Relaxed surfaces of TiC3VTa (P3m1)

Miller indices refer to the conventional cell with roughly a = 3.0 Å, c = 7.5 Å. A slab's termination, or an adsorbate's site, needn't be the most stable one. Unless it was free, the lattice is the bulk crystal's, which may come from another functional.

A (01-12) slab (15 C, 5 Ta, 5 Ti and 5 V atoms), relaxed in r2SCAN with the first 6 atoms held:
30
Lattice="3.0662 0 0 0 9.1307 0 0 0 23.6379" pbc="T T F"
C 1.533 1.538 11.804
Ti 0 3.108 11.77
C 1.533 4.602 11.79
V 0 6.073 11.826
Ta 0 9.091 11.844
C 1.533 7.536 11.868
C 1.533 7.581 7.439
C 1.533 1.562 7.497
C 1.533 4.449 7.475
Ti 0 0.031 7.566
Ta 0 5.992 7.59
V 0 3.017 7.709
C 0 3.064 9.633
C 0 9.124 9.625
Ti 1.533 1.549 9.683
V 1.533 4.537 9.709
C 0 5.992 9.654
Ta 1.533 7.551 9.702
Ti 1.533 4.662 13.895
Ta 1.533 1.497 13.962
C 0 3.088 14.018
C 0 6.144 13.953
V 1.533 7.622 13.952
C 0 9.079 14.024
Ti 0 6.166 16.011
V 0 9.111 15.954
Ta 0 3.074 16.082
C 1.533 7.681 16.124
C 1.533 1.491 16.208
C 1.533 4.621 16.186
